Relaxed surfaces of Ba3Ta6Si4O26 (P-62m)

Miller indices refer to the conventional cell with roughly a = 9.0 Å, c = 7.8 Å. A slab's termination, or an adsorbate's site, needn't be the most stable one. Unless it was free, the lattice is the bulk crystal's, which may come from another functional.

A (10-12) slab (9 Ba, 78 O, 12 Si and 18 Ta atoms), relaxed in r2SCAN with the first 43 atoms held:
117
Lattice="9.0342 0 0 0 17.4556 0 0 0 26.1197" pbc="T T F"
O 7.421 4.225 11.204
Ta 2.152 4.265 11.285
Ta 6.669 13.034 11.367
O 2.904 13.074 11.448
Ba 1.795 7.929 11.682
O 8.099 11.613 11.717
O 0.807 2.973 11.824
O 0 16.209 11.904
Ta 7.958 2.595 12.111
O 1.489 10.753 12.143
O 5.324 11.821 12.067
O 3.251 15.837 12.088
Si 4.517 1.8 12.182
O 3.582 3.125 12.201
Ta 3.441 11.363 12.193
O 8.009 6.734 12.273
O 6.006 2.265 12.626
O 3.963 9.473 12.776
Si 0 10.824 12.782
O 8.48 9.302 12.86
O 2.05 5.143 13.06
Ba 5.445 5.143 13.06
O 7.05 13.871 13.06
O 3.963 0.813 13.344
O 8.48 0.984 13.259
Si 0 16.917 13.338
O 6.006 8.021 13.493
O 8.009 3.551 13.847
O 3.582 7.161 13.919
Si 4.517 8.486 13.938
Ta 3.441 16.378 13.926
Ta 7.958 7.691 14.009
O 3.251 11.904 14.032
O 1.489 16.988 13.977
O 5.324 15.92 14.052
O 0 11.533 14.216
O 0.807 7.313 14.296
Ba 1.795 2.357 14.437
O 8.099 16.128 14.402
O 2.904 14.668 14.672
Ta 2.152 6.021 14.835
Ta 6.669 14.707 14.752
O 7.421 6.06 14.916
O 0.053 1.537 7.732
O 4.676 9.892 7.782
Ba 5.229 12.444 7.949
O 3.466 1.04 8.239
O 1.704 8.745 8.277
O 4.016 7.077 8.401
O 8.512 10.244 8.395
O 6.074 0.528 8.529
O 8.169 5.179 8.619
Ta 1.761 1.742 8.69
Si 0.172 8.901 8.675
Ta 3.562 9.006 8.853
O 3.29 13.608 8.866
Ta 7.921 0.62 8.976
Si 4.582 0.355 9.257
O 8.304 16.305 9.309
O 4.186 16.285 9.413
O 2.168 3.333 9.507
O 8.638 7.854 9.703
O 6.63 11.978 9.744
Ba 0.953 12.32 9.683
Si 4.549 6.607 9.864
O 1.099 0.726 9.961
O 1.501 15.072 10.027
O 6.116 6.415 10.121
Ta 8.008 5.803 10.238
O 3.249 10.393 10.15
Ta 3.474 14.709 10.39
O 7.626 1.457 10.535
O 4.248 8.103 10.527
O 8.215 14.069 10.538
Si 0.031 15.424 10.511
O 4.549 1.171 10.666
O 3.695 5.505 10.703
O 0.933 5.552 10.665
O 5.317 14.23 10.745
Ba 6.528 9.52 10.94
Ba 6.528 0.766 15.18
O 3.695 4.781 15.417
O 5.317 13.512 15.375
O 0.933 4.734 15.455
O 4.549 9.115 15.454
O 4.248 2.183 15.593
O 7.626 8.829 15.584
Si 0.031 12.317 15.608
O 8.215 13.673 15.582
Ta 3.474 13.032 15.73
Ta 8.008 4.483 15.882
O 6.116 3.871 15.998
O 3.249 17.348 15.97
O 1.501 12.669 16.093
O 1.099 9.56 16.159
Si 4.549 3.679 16.256
O 8.638 2.431 16.417
Ba 0.953 15.421 16.437
O 6.63 15.764 16.375
O 2.168 6.952 16.613
O 4.186 11.456 16.706
O 8.304 11.436 16.81
Si 4.582 9.931 16.863
Ta 7.921 9.666 17.144
Ta 3.562 1.28 17.267
O 3.29 14.133 17.254
Si 0.172 1.385 17.445
Ta 1.761 8.544 17.43
O 8.169 5.107 17.501
O 6.074 9.758 17.591
O 8.512 0.042 17.724
O 4.016 3.209 17.718
O 1.704 1.541 17.842
O 3.466 9.246 17.881
Ba 5.229 15.297 18.171
O 4.676 0.394 18.338
O 0.053 8.749 18.388

A (10-10) slab (6 Ba, 52 O, 8 Si and 12 Ta atoms), relaxed in r2SCAN with the first 34 atoms held:
78
Lattice="7.7362 0 0 0 9.0342 0 0 0 31.4477" pbc="T T F"
O 0 5.784 12.133
Ta 1.888 5.593 12.463
Ta 5.848 5.593 12.463
O 3.868 5.542 12.551
O 2.204 0.935 12.898
O 5.532 0.935 12.898
O 1.798 3.71 12.929
O 5.938 3.71 12.929
O 0 1.984 14.326
Ta 1.888 2.365 14.326
Ta 5.848 2.365 14.326
O 3.868 2.467 14.326
O 1.798 6.131 14.326
O 5.938 6.131 14.326
Ba 3.868 8.106 14.326
O 1.798 3.71 15.724
O 5.938 3.71 15.724
O 2.204 0.935 15.755
O 5.532 0.935 15.755
O 3.868 5.542 16.102
Ta 1.888 5.593 16.19
Ta 5.848 5.593 16.19
O 0 5.784 16.52
O 2.204 7.545 16.714
O 5.532 7.545 16.714
O 0 0 16.934
Si 1.599 0 16.934
Si 6.137 0 16.934
Ba 3.868 2.722 17.435
O 2.204 5.071 18.143
O 5.532 5.071 18.143
O 2.204 0.554 18.334
O 5.532 0.554 18.334
Ba 3.868 7.24 19.042
Ba 3.868 7.027 7.16
O 2.58 0.396 7.355
O 5.155 0.396 7.355
O 2.005 5.707 7.996
O 5.732 5.707 7.996
O 0 1.148 8.22
Ta 1.807 1.321 8.621
Ta 5.929 1.321 8.621
O 2.313 3.121 8.71
O 5.423 3.121 8.71
O 0 4.228 9.114
Si 1.586 4.644 9.066
Si 6.151 4.644 9.066
O 2.224 0.594 10.318
O 5.512 0.594 10.318
O 2.13 4.915 10.572
O 5.606 4.915 10.572
Ba 3.868 2.95 11.37
O 0 0.118 11.566
Si 1.602 9.02 11.742
Si 6.134 9.02 11.742
O 2.136 7.545 11.984
O 5.601 7.545 11.984
O 1.749 2.925 19.527
O 6.02 2.934 19.488
Si 1.526 4.486 19.472
Si 6.207 4.502 19.483
O 0.001 5.004 19.681
O 0.033 0.697 20.273
O 3.888 1.339 20.303
Ta 5.881 1.168 20.419
Ta 1.922 1.136 20.458
O 2.328 5.24 20.725
O 5.418 5.223 20.771
O 5.525 8.221 20.989
O 2.361 8.203 21.171
Ta 6.009 6.688 21.913
O 5.884 1.945 22.043
Ta 1.859 6.593 22.003
O 1.883 1.93 22.073
O 0.061 6.626 22.477
Ba 3.859 3.372 22.559
O 2.662 5.957 23.417
O 5.131 6.505 23.387

A (20-21) slab (9 Ba, 78 O, 12 Si and 18 Ta atoms), relaxed in r2SCAN with the first 43 atoms held:
117
Lattice="9.0342 0 0 4.5171 17.338 0 0 0 26.1118" pbc="T T F"
O 3.582 9.515 11.111
O 8.009 2.651 11.23
O 2.533 6.904 11.391
O 8.009 11.157 11.552
O 3.582 4.292 11.671
O 9.841 4.669 11.827
O 6.006 12.918 11.757
Si 4.517 13.557 11.833
Ta 7.958 4.378 12.202
O 7.421 8.508 12.202
Ta 11.186 8.589 12.243
O 8.48 0.244 12.3
Ba 1.795 2.049 12.419
Ta 7.958 12.964 12.367
O 3.963 0.158 12.471
O 6.006 3.86 12.527
O 3.582 12.485 12.613
O 4.517 14.984 12.555
O 9.841 12.833 12.824
O 7.768 14.797 12.924
Si 4.517 4.3 12.997
Ba 5.445 10.356 13.136
O 11.084 10.356 13.136
O 7.768 5.914 13.349
Si 4.517 16.411 13.276
O 9.841 7.878 13.449
O 4.517 5.727 13.718
O 3.582 8.226 13.66
O 6.006 16.852 13.745
O 8.48 3.215 13.802
Ba 6.312 1.324 13.854
Ta 7.958 7.748 13.906
O 3.963 3.129 13.973
Ta 11.186 12.123 14.03
O 7.421 12.203 14.071
Ta 7.958 16.333 14.071
Si 4.517 7.154 14.44
O 9.841 16.043 14.446
O 6.006 7.793 14.516
O 12.616 16.419 14.602
O 8.009 9.554 14.721
O 11.567 13.807 14.882
O 3.492 0.722 15.043
O 3.092 2.119 7.359
O 7.837 4.998 7.56
O 4.171 14.395 7.59
Ba 5.59 3.641 7.747
O 7.702 14.675 8.361
O 5.921 6.33 8.548
O 6.91 1.843 8.77
Ba 6.313 12.559 8.753
O 10.368 14.2 8.796
Ta 2.298 1.801 8.924
Si 4.513 6.85 8.899
O 4.143 8.366 8.857
Ta 8.008 6.095 8.984
O 3.975 11.062 8.986
Ta 12.177 14.796 8.953
O 3.488 5.684 9.055
O 7.954 7.998 9.142
O 8.45 10.735 9.095
O 0.593 1.096 9.371
O 9.849 5.889 9.406
Si 8.862 14.649 9.409
O 12.272 16.541 9.492
O 2.117 3.432 9.712
Si 4.434 9.763 9.75
O 3.565 1.047 10.112
Ta 7.764 1.094 10.147
O 5.996 9.802 10.172
Ba 10.688 11.629 10.289
O 3.915 13.727 10.331
O 9.183 16.017 10.252
Ta 7.971 9.505 10.385
O 8.558 13.497 10.519
Ta 2.162 5.248 10.587
O 7.435 5.255 10.575
Si 4.594 0.1 10.967
O 9.851 9.113 10.968
O 6.05 0.736 11.151
O 1.47 2.522 15.15
O 3.606 11.265 15.168
Si 9.126 3.338 15.263
O 9.869 11.608 15.331
Ta 11.172 15.4 15.66
O 8.561 7.238 15.8
O 7.497 15.57 15.789
Ta 3.27 2.408 15.937
O 9.333 4.744 15.943
Ba 10.708 9.087 15.937
Ta 7.993 11.138 15.878
O 3.921 7.014 15.959
O 6.014 10.892 16.124
O 8.211 2.415 16.354
O 5.322 2.422 16.478
Si 4.452 10.974 16.527
Ba 5.578 17.115 16.583
O 3.358 4.213 16.729
O 6.786 0.069 16.854
Si 8.886 6.054 16.853
O 9.888 14.842 16.859
O 12.568 15.057 17.14
O 8.474 9.946 17.193
O 7.976 12.638 17.186
Ta 6.753 1.783 17.304
Ta 3.163 5.949 17.33
O 3.973 9.678 17.282
O 2.646 1.622 17.423
O 4.227 12.386 17.449
Si 4.565 13.905 17.387
Ta 8.052 14.485 17.384
O 10.374 6.491 17.522
Ba 6.375 8.185 17.452
O 5.964 14.519 17.589
O 7.696 5.849 17.846
O 4.189 6.317 18.698
O 8.126 15.165 18.991
